Relaxed structures from a DFT study of the reaction O-H* + HfCl4 → O-HfCl3* + HCl (first ligand exchange) on α-quartz SiO2(0001) with 9.7 geminal silanols per nm²

They can include metastable forms and reference structures, such as a clean host or a free molecule. Learned potentials proposed many of the starting structures, and made any amorphous part.

A slab (Cl3H27HfO84Si35), relaxed in r2SCAN+rVV10 with the first 56 atoms held:
150
Lattice="12.8783 0 0 -6.4392 11.153 0 0 0 27.5" pbc="T T F"
O 4.898 0.035 6
H 0.004 0.703 6.009
O 0.299 1.628 6
H 8.283 2.296 6.009
O 8.578 3.221 6
H 3.683 3.89 6.009
O 3.978 4.815 6
H -0.916 5.483 6.009
O -0.621 6.408 6
H 7.363 7.076 6.009
O 7.658 8.001 6
H 2.764 8.669 6.009
O 3.058 9.595 6
H -1.836 10.263 6.009
H 6.634 0.006 6.192
H 2.035 1.599 6.192
H 10.314 3.192 6.192
H 5.714 4.786 6.192
H 1.115 6.379 6.192
H -3.484 7.972 6.192
H 4.794 9.565 6.192
O 7.541 0.274 6.441
O 2.942 1.867 6.441
O -1.658 3.46 6.441
O 6.621 5.053 6.441
O 2.022 6.647 6.441
O -2.578 8.24 6.441
O 5.701 9.833 6.441
Si 4.106 0.968 7.098
Si -0.493 2.562 7.098
Si 7.786 4.155 7.098
Si 3.187 5.748 7.098
Si -1.413 7.341 7.098
Si 6.866 8.935 7.098
Si 2.267 10.528 7.098
O 9.677 0.513 7.697
O 5.077 2.107 7.697
O 0.478 3.7 7.697
O 8.757 5.293 7.697
O 4.157 6.887 7.697
O -0.442 8.48 7.697
O -5.042 10.073 7.697
O -0.869 1.538 8.291
O 7.41 3.131 8.291
O 2.81 4.724 8.291
O -1.789 6.317 8.291
O 6.49 7.911 8.291
O 1.891 9.504 8.291
O -2.709 11.097 8.291
Si 10.744 0.739 8.89
Si 6.144 2.333 8.89
Si 1.545 3.926 8.89
Si -3.054 5.519 8.89
Si 5.225 7.113 8.89
Si 0.625 8.706 8.89
Si -3.974 10.299 8.89
O 6.619 0.92 9.502
O 2.019 2.504 9.483
O 10.286 4.098 9.485
O 5.71 5.7 9.49
O 1.108 7.282 9.468
O -3.478 8.878 9.468
O 4.783 10.481 9.504
O 10.063 1.582 10.096
O 5.468 3.186 10.098
O 0.852 4.756 10.087
O 9.138 6.347 10.092
O 4.537 7.948 10.089
O -0.053 9.538 10.093
O -4.66 11.122 10.094
Si 1.729 1.466 10.686
Si 10.031 3.075 10.707
Si 5.438 4.682 10.715
Si 0.8 6.255 10.676
Si -3.793 7.848 10.671
Si 4.486 9.437 10.705
Si -0.099 11.028 10.704
O 4.869 0.073 11.343
O 0.269 1.665 11.342
O -0.671 6.488 11.298
O 7.61 8.076 11.275
O 3.02 9.651 11.343
O 8.602 3.297 11.431
O 4.007 4.952 11.415
O 7.46 0.101 11.848
O 2.86 1.688 11.819
O -1.689 3.326 11.808
O 6.59 4.912 11.831
O 1.908 6.478 11.825
O -2.698 8.063 11.839
O 5.603 9.641 11.862
Si -1.365 7.392 12.446
Si 4.147 0.978 12.468
Si -0.405 2.614 12.466
Si 7.86 4.218 12.535
Si 3.226 5.862 12.51
Si 6.918 8.925 12.461
Si 2.317 10.539 12.499
O -0.334 8.519 12.947
O 9.83 0.47 13.025
O 5.212 2.074 12.994
O 0.7 3.67 12.969
O 4.175 7.059 13.037
O -4.906 10.004 13.025
O 8.889 5.3 13.14
O -1.745 6.499 13.737
O 6.524 7.962 13.697
O 3.715 0.121 13.763
O -0.872 1.779 13.765
O 7.349 3.346 13.803
O 2.816 4.976 13.797
O 1.876 9.654 13.772
Si 10.782 0.856 14.277
Si 6.183 2.337 14.251
Si 1.618 4.004 14.268
Si -2.94 5.601 14.341
Si 5.189 7.262 14.279
Si 0.604 8.776 14.254
Si -3.969 10.383 14.29
O 6.953 1.095 14.911
O 2.45 2.735 14.867
O 1.223 7.464 14.925
O -2.204 4.313 14.98
O 5.57 5.859 14.976
O -3.209 9.158 15.018
O 5.127 10.789 14.987
H 6.553 0.217 15.12
H 2.022 1.896 15.137
H 4.211 2.947 15.22
H 10.249 3.45 15.175
H 0.787 6.629 15.154
H 4.741 9.907 15.181
H 0.612 0 15.279
O 1.574 0.161 15.292
H 8.929 1.561 15.332
O 9.88 1.757 15.305
H -0.291 4.537 15.306
O 0.658 4.754 15.349
H -3.591 8.299 15.28
H -1.229 9.535 15.298
O -0.274 9.723 15.271
O 5.185 3.087 15.373
O 4.491 8.252 15.383
O -3.679 6.519 15.48
H 8.812 6.063 16.236
H 4.675 8.032 16.307
Hf 5.621 4.885 16.629
Cl 7.71 3.857 17.078
Cl 3.56 4.414 17.621
Cl 6.073 6.853 17.899

A slab (Cl3H27HfO84Si35), relaxed in r2SCAN+rVV10 with the first 56 atoms held:
150
Lattice="12.8783 0 0 -6.4392 11.153 0 0 0 27.5" pbc="T T F"
O 4.898 0.035 6
H 0.004 0.703 6.009
O 0.299 1.628 6
H 8.283 2.296 6.009
O 8.578 3.222 6
H 3.683 3.89 6.009
O 3.978 4.815 6
H -0.916 5.483 6.009
O -0.621 6.408 6
H 7.363 7.076 6.009
O 7.658 8.001 6
H 2.764 8.669 6.009
O 3.058 9.595 6
H -1.836 10.263 6.009
H 6.634 0.006 6.192
H 2.035 1.599 6.192
H 10.314 3.192 6.192
H 5.714 4.786 6.192
H 1.115 6.379 6.192
H -3.484 7.972 6.192
H 4.794 9.565 6.192
O 7.541 0.274 6.441
O 2.942 1.867 6.441
O -1.658 3.46 6.441
O 6.621 5.054 6.441
O 2.022 6.647 6.441
O -2.578 8.24 6.441
O 5.701 9.833 6.441
Si 4.106 0.968 7.098
Si -0.493 2.562 7.098
Si 7.786 4.155 7.098
Si 3.186 5.748 7.098
Si -1.413 7.342 7.098
Si 6.866 8.935 7.098
Si 2.267 10.528 7.098
O 9.677 0.514 7.697
O 5.077 2.107 7.697
O 0.478 3.7 7.697
O 8.757 5.293 7.697
O 4.157 6.887 7.697
O -0.442 8.48 7.697
O -5.042 10.073 7.697
O -0.869 1.538 8.291
O 7.41 3.131 8.291
O 2.81 4.724 8.291
O -1.789 6.317 8.291
O 6.49 7.911 8.291
O 1.891 9.504 8.291
O -2.709 11.097 8.291
Si 10.744 0.739 8.89
Si 6.144 2.333 8.89
Si 1.545 3.926 8.89
Si -3.054 5.519 8.89
Si 5.224 7.113 8.89
Si 0.625 8.706 8.89
Si -3.974 10.299 8.89
O 6.616 0.912 9.485
O 2.023 2.506 9.483
O 10.295 4.1 9.487
O 5.71 5.698 9.488
O 1.102 7.28 9.465
O -3.503 8.879 9.488
O 4.778 10.478 9.496
O 10.066 1.584 10.097
O 5.481 3.174 10.104
O 0.847 4.751 10.086
O 9.144 6.35 10.099
O 4.538 7.951 10.087
O -0.047 9.538 10.1
O -4.659 11.129 10.092
Si 1.737 1.471 10.689
Si 10.037 3.078 10.71
Si 5.44 4.671 10.706
Si 0.8 6.249 10.671
Si -3.787 7.845 10.698
Si 4.499 9.439 10.705
Si -0.089 11.034 10.7
O -0.665 6.474 11.306
O 4.893 0.088 11.368
O 0.284 1.679 11.357
O 8.606 3.314 11.424
O 3.981 4.889 11.364
O 7.634 8.047 11.361
O 3.043 9.654 11.369
O 7.486 0.124 11.825
O 2.872 1.694 11.818
O -1.688 3.321 11.819
O 6.579 4.911 11.833
O 1.92 6.469 11.809
O -2.66 8.078 11.836
O 5.636 9.661 11.835
Si 4.162 1.002 12.48
Si -0.398 2.621 12.481
Si 7.862 4.229 12.532
Si 3.244 5.827 12.458
Si -1.346 7.383 12.455
Si 6.925 8.956 12.496
Si 2.34 10.581 12.493
O 4.254 6.994 12.918
O 9.852 0.51 13.015
O 5.204 2.115 13.011
O 0.691 3.694 12.988
O -0.274 8.473 12.964
O -4.885 10.038 13.029
O 8.887 5.316 13.138
O -1.747 6.508 13.748
O 3.728 0.153 13.781
O -0.85 1.782 13.783
O 7.365 3.35 13.797
O 2.836 4.989 13.777
O 6.47 8.085 13.781
O 1.877 9.73 13.787
Si 5.141 7.29 14.241
Si 10.795 0.868 14.287
Si 6.18 2.374 14.269
Si 1.622 4.047 14.271
Si -2.949 5.615 14.349
Si 0.634 8.814 14.263
Si -3.954 10.409 14.301
O 6.934 1.111 14.912
O 2.42 2.784 14.915
O -2.202 4.335 14.989
O 5.581 5.92 14.963
O 1.386 7.564 14.964
O -3.186 9.174 15.01
O 5.113 10.778 14.988
H 6.516 0.253 15.142
H 1.994 1.94 15.168
H 10.255 3.476 15.203
H 0.988 6.703 15.193
O 4.266 8.244 15.24
H 4.69 9.917 15.19
O 1.588 0.174 15.312
O 9.898 1.767 15.317
H 4.243 3.029 15.259
H -0.254 4.671 15.317
O 0.696 4.884 15.323
H 3.314 8.038 15.28
H -3.576 8.32 15.281
H -1.249 9.504 15.277
O -0.292 9.694 15.284
H -5.808 11.143 15.321
H 8.946 1.58 15.357
O 5.215 3.152 15.392
O -3.691 6.546 15.472
H 8.826 6.128 16.262
Hf 5.741 4.99 16.635
Cl 7.765 3.786 16.995
Cl 3.678 4.611 17.659
Cl 6.473 6.855 17.867

A slab (Cl3H27HfO84Si35), relaxed in r2SCAN+rVV10 with the first 56 atoms held:
150
Lattice="12.8783 0 0 -6.4392 11.153 0 0 0 27.5" pbc="T T F"
O 4.898 0.035 6
H 0.004 0.703 6.009
O 0.299 1.628 6
H 8.283 2.296 6.009
O 8.578 3.222 6
H 3.683 3.89 6.009
O 3.978 4.815 6
H -0.916 5.483 6.009
O -0.621 6.408 6
H 7.363 7.076 6.009
O 7.658 8.001 6
H 2.764 8.669 6.009
O 3.058 9.595 6
H -1.836 10.263 6.009
H 6.634 0.006 6.192
H 2.035 1.599 6.192
H 10.314 3.192 6.192
H 5.714 4.786 6.192
H 1.115 6.379 6.192
H -3.484 7.972 6.192
H 4.794 9.565 6.192
O 7.541 0.274 6.441
O 2.942 1.867 6.441
O -1.658 3.46 6.441
O 6.621 5.054 6.441
O 2.022 6.647 6.441
O -2.578 8.24 6.441
O 5.701 9.833 6.441
Si 4.106 0.968 7.098
Si -0.493 2.562 7.098
Si 7.786 4.155 7.098
Si 3.186 5.748 7.098
Si -1.413 7.342 7.098
Si 6.866 8.935 7.098
Si 2.267 10.528 7.098
O 9.677 0.514 7.697
O 5.077 2.107 7.697
O 0.478 3.7 7.697
O 8.757 5.293 7.697
O 4.157 6.887 7.697
O -0.442 8.48 7.697
O -5.042 10.073 7.697
O -0.869 1.538 8.291
O 7.41 3.131 8.291
O 2.81 4.724 8.291
O -1.789 6.317 8.291
O 6.49 7.911 8.291
O 1.891 9.504 8.291
O -2.709 11.097 8.291
Si 10.744 0.739 8.89
Si 6.144 2.333 8.89
Si 1.545 3.926 8.89
Si -3.054 5.519 8.89
Si 5.224 7.113 8.89
Si 0.625 8.706 8.89
Si -3.974 10.299 8.89
O 6.605 0.91 9.485
O 2.019 2.51 9.495
O 10.293 4.094 9.477
O 5.689 5.688 9.476
O 1.097 7.286 9.483
O -3.514 8.876 9.486
O 4.793 10.475 9.481
O 10.066 1.57 10.097
O 5.466 3.167 10.097
O 0.861 4.76 10.091
O 9.156 6.351 10.1
O 4.564 7.953 10.103
O -0.056 9.54 10.094
O -4.649 11.136 10.099
Si 1.751 1.476 10.708
Si 10.026 3.067 10.695
Si 5.425 4.663 10.696
Si 0.824 6.253 10.695
Si -3.766 7.844 10.703
Si 4.541 9.45 10.703
Si -0.091 11.033 10.703
O 4.906 0.081 11.405
O 0.304 1.685 11.396
O 8.571 3.268 11.368
O 3.977 4.872 11.38
O -0.629 6.46 11.371
O 7.661 8.017 11.392
O 3.095 9.666 11.387
O 7.506 0.121 11.802
O 2.894 1.698 11.831
O -1.706 3.313 11.806
O 6.577 4.91 11.802
O 1.965 6.488 11.814
O -2.614 8.104 11.808
O 5.703 9.692 11.806
Si 4.188 1.022 12.507
Si -0.411 2.642 12.488
Si 7.874 4.228 12.468
Si 3.262 5.812 12.486
Si -1.315 7.423 12.473
Si 6.962 8.963 12.501
Si 2.367 10.609 12.478
O 8.962 5.314 12.949
O 9.852 0.571 12.987
O 5.25 2.121 13.017
O 0.651 3.744 12.991
O 4.316 6.921 12.989
O -0.224 8.505 12.959
O -4.783 9.978 13.038
O 3.729 0.189 13.821
O -0.874 1.835 13.809
O 7.411 3.425 13.791
O 2.816 4.987 13.8
O -1.785 6.622 13.797
O 6.459 8.175 13.812
O 1.914 9.777 13.786
Si 10.749 0.935 14.289
Si 6.179 2.505 14.289
Si 1.557 4.098 14.293
Si -3.065 5.745 14.261
Si 5.205 7.275 14.297
Si 0.677 8.851 14.264
Si -3.982 10.497 14.34
O 6.959 1.253 14.965
O 2.274 2.847 15.018
O 5.956 6.029 15.002
O 1.412 7.605 14.981
O 5.05 10.827 14.988
H 6.554 0.388 15.13
O -2.391 4.527 15.076
O 8.835 6.74 15.12
H 0.489 0.032 15.181
O 1.439 0.258 15.214
H 1.839 1.996 15.223
H 10.096 3.644 15.219
H 5.563 5.159 15.211
H 7.89 6.504 15.156
H 1.003 6.734 15.177
H -3.649 8.37 15.243
H 4.636 9.966 15.195
H 8.878 1.617 15.309
O 9.828 1.835 15.29
O 5.274 3.392 15.317
H -0.307 4.841 15.334
O 0.646 5.027 15.285
H 3.337 7.978 15.316
O 4.29 8.182 15.299
O -3.289 9.302 15.261
O -0.284 9.687 15.274
H 4.337 3.147 15.398
Hf -1.483 9.602 16.798
Cl 3.911 0.524 17.161
Cl -2.098 7.444 17.46
Cl 0.172 9.895 18.412
